Relaxed surfaces of TiS (P-6m2)

Miller indices refer to the conventional cell with roughly a = 3.3 Å, c = 3.2 Å. A slab's termination, or an adsorbate's site, needn't be the most stable one. Unless it was free, the lattice is the bulk crystal's, which may come from another functional.

A (11-22) slab with S2 beyond the crystal's formula (20 S and 18 Ti atoms), relaxed in r2SCAN:
38
Lattice="5.659 0 0 0 9.1639 0 0 0 25.0079" pbc="T T F"
S 3.802 3.116 7.154
S 3.777 7.957 7.292
Ti 2.966 1.003 7.567
S 0.897 4.618 8.43
S 0.914 0.048 8.458
Ti 5.589 2.389 8.578
Ti 5.571 6.959 8.583
Ti 2.821 3.477 9.516
Ti 2.847 8.075 9.613
S 3.786 1.197 9.722
S 3.748 5.749 9.661
Ti 0 4.66 10.734
Ti 0.023 0.067 10.787
S 0.969 2.373 10.787
S 0.953 6.952 10.785
S 3.769 3.525 11.911
Ti 2.848 5.821 11.915
Ti 2.829 1.237 11.963
S 3.774 8.105 11.958
Ti 5.658 2.413 13.045
S 0.945 4.708 13.05
S 0.939 0.125 13.097
Ti 0.019 6.992 13.092
S 3.799 1.276 14.221
Ti 2.852 3.583 14.221
S 3.783 5.862 14.223
Ti 2.829 8.153 14.274
S 0.956 2.453 15.286
S 0.918 7.065 15.346
Ti 0.018 4.739 15.395
Ti 5.651 0.173 15.492
Ti 2.759 1.261 16.43
Ti 2.741 5.855 16.424
S 3.743 3.602 16.55
S 3.726 8.195 16.578
Ti 0.137 2.647 17.441
S 0.948 4.857 17.716
S 0.972 0.534 17.854

A (11-22) slab with S4 beyond the crystal's formula (20 S and 16 Ti atoms), relaxed in r2SCAN:
36
Lattice="5.659 0 0 0 9.1639 0 0 0 26.1532" pbc="T T F"
S 3.755 7.614 7.331
S 0.952 8.981 8.432
S 0.963 4.649 8.463
Ti 5.544 6.894 8.511
Ti 2.907 8.092 9.499
S 3.734 1.219 9.591
Ti 2.691 3.566 9.713
S 3.816 5.683 9.795
Ti 5.645 0.068 10.661
S 0.938 2.329 10.83
Ti 0.08 4.656 10.79
S 0.965 6.947 10.818
Ti 2.849 1.255 11.884
S 3.79 8.107 11.895
S 3.789 3.516 11.958
Ti 2.841 5.803 11.97
S 0.947 0.115 13.021
Ti 0.042 2.407 13.077
S 0.947 4.7 13.132
Ti 0.013 6.989 13.077
S 3.789 1.299 14.196
Ti 2.841 8.176 14.184
Ti 2.849 3.56 14.269
S 3.79 5.871 14.258
S 0.938 2.486 15.324
S 0.965 7.032 15.335
Ti 0.08 0.159 15.363
Ti 5.645 4.747 15.492
Ti 2.691 1.248 16.44
S 3.816 8.296 16.358
S 3.734 3.596 16.562
Ti 2.907 5.887 16.654
Ti 5.544 7.084 17.643
S 0.963 0.166 17.69
S 0.952 4.998 17.721
S 3.755 6.365 18.822

A (11-22) slab with S2 beyond the crystal's formula (14 S and 12 Ti atoms), relaxed in r2SCAN:
26
Lattice="4.5819 0 0 0 5.659 0 0 0 29.5892" pbc="T T F"
S 3.736 3.722 7.33
S 2.338 0.905 8.454
Ti 4.506 5.475 8.499
Ti 3.393 2.893 9.545
S 1.172 3.788 9.751
Ti 2.275 0.017 10.744
S 4.557 0.971 10.773
S 3.395 3.793 11.944
Ti 1.083 2.857 11.951
Ti 4.506 0.03 13.069
S 2.22 0.964 13.068
Ti 3.338 2.855 14.222
S 1.049 3.803 14.229
Ti 2.176 0.026 15.367
S 4.465 0.973 15.36
Ti 1.008 2.86 16.52
S 3.294 3.794 16.521
Ti 4.431 0.027 17.638
S 2.119 0.963 17.645
Ti 3.239 2.847 18.845
S 0.957 3.8 18.816
S 4.342 0.959 19.838
Ti 2.121 0.064 20.044
Ti 1.008 2.646 21.09
S 3.176 3.735 21.135
S 1.778 0.893 22.259

A (11-22) slab with S2 beyond the crystal's formula (20 S and 18 Ti atoms), relaxed in r2SCAN:
38
Lattice="5.659 0 0 0 9.1639 0 0 0 26.1532" pbc="T T F"
S 3.747 7.717 7.304
S 0.915 4.515 8.355
S 0.944 9.139 8.443
Ti 5.487 6.971 8.51
Ti 0.105 2.307 8.699
Ti 2.912 8.085 9.543
S 3.736 1.269 9.558
Ti 2.743 3.532 9.727
S 3.778 5.708 9.73
Ti 5.645 0.064 10.715
Ti 0.025 4.631 10.756
S 0.967 6.939 10.763
S 0.963 2.353 10.851
Ti 2.865 1.244 11.907
Ti 2.849 5.822 11.949
S 3.79 8.108 11.908
S 3.785 3.535 11.968
S 0.951 0.111 13.053
Ti 0.006 2.407 13.077
S 0.951 4.704 13.101
Ti 0.025 6.989 13.077
S 3.785 1.28 14.185
Ti 2.865 3.571 14.246
S 3.79 5.871 14.245
Ti 2.849 8.156 14.204
S 0.963 2.462 15.303
Ti 0.025 0.183 15.397
Ti 5.645 4.751 15.438
S 0.967 7.039 15.391
Ti 2.743 1.282 16.426
S 3.778 8.27 16.423
S 3.736 3.546 16.595
Ti 2.912 5.894 16.61
Ti 0.105 2.507 17.454
Ti 5.487 7.007 17.644
S 0.944 4.84 17.71
S 0.915 0.299 17.799
S 3.747 6.262 18.849

A (11-22) slab (28 S and 28 Ti atoms), relaxed in r2SCAN:
56
Lattice="4.5819 0 0 0 11.318 0 0 0 30.7345" pbc="T T F"
S 2.414 0.919 7.219
Ti 0.019 0.013 7.558
S 1.18 9.333 8.324
S 1.207 3.778 8.402
Ti 3.418 2.711 8.58
Ti 3.45 8.631 8.662
S 4.463 6.585 9.529
Ti 2.304 11.305 9.584
S 0.009 0.931 9.692
Ti 2.149 5.608 9.727
Ti 1.117 2.858 10.745
S 3.383 3.775 10.78
Ti 1.075 8.477 10.75
S 3.382 9.455 10.843
S 2.24 0.954 11.935
Ti 4.488 5.682 11.894
S 2.186 6.613 11.937
Ti 4.53 0.011 11.955
Ti 3.348 2.842 13.077
S 1.054 3.784 13.069
Ti 3.333 8.489 13.092
S 1.05 9.431 13.079
Ti 2.18 0.009 14.22
S 4.472 0.957 14.229
Ti 2.17 5.667 14.22
S 4.46 6.603 14.217
Ti 1.01 2.848 15.367
S 3.301 3.784 15.367
Ti 1.01 8.488 15.367
S 3.301 9.441 15.367
Ti 4.422 0.009 16.515
S 2.13 0.957 16.505
Ti 4.432 5.667 16.514
S 2.141 6.603 16.518
Ti 3.268 8.489 17.643
Ti 3.253 2.842 17.658
S 0.965 3.784 17.665
S 0.969 9.431 17.655
Ti 2.072 0.011 18.78
S 4.362 0.954 18.8
Ti 2.114 5.682 18.841
S 4.415 6.613 18.797
S 3.219 9.455 19.891
Ti 0.903 2.858 19.99
S 3.219 3.775 19.954
Ti 0.945 8.477 19.984
S 2.011 0.931 21.043
Ti 4.453 5.608 21.007
S 2.139 6.585 21.206
Ti 4.297 11.305 21.15
Ti 3.151 8.631 22.072
Ti 3.184 2.711 22.154
S 0.812 3.778 22.332
S 0.84 9.333 22.41
Ti 2 0.013 23.176
S 4.188 0.919 23.515

A (11-22) slab (13 S and 13 Ti atoms), relaxed in r2SCAN:
26
Lattice="4.5819 0 0 0 5.659 0 0 0 28.4438" pbc="T T F"
S 2.444 0.929 7.178
Ti 0.077 0.115 7.562
S 1.086 3.706 8.37
Ti 3.386 2.74 8.583
Ti 2.274 5.649 9.576
S 4.555 0.95 9.709
Ti 1.09 2.859 10.756
S 3.371 3.786 10.79
S 2.221 0.947 11.929
Ti 4.508 5.658 11.952
Ti 3.341 2.835 13.075
S 1.05 3.773 13.074
Ti 2.175 0.006 14.222
S 4.466 0.953 14.222
Ti 1.008 2.835 15.369
S 3.299 3.773 15.37
S 2.128 0.947 16.515
Ti 4.423 5.658 16.492
Ti 3.259 2.859 17.687
S 0.979 3.786 17.654
S 4.376 0.95 18.735
Ti 2.075 5.649 18.868
Ti 0.963 2.74 19.861
S 3.263 3.706 20.074
Ti 4.273 0.115 20.882
S 1.905 0.929 21.266
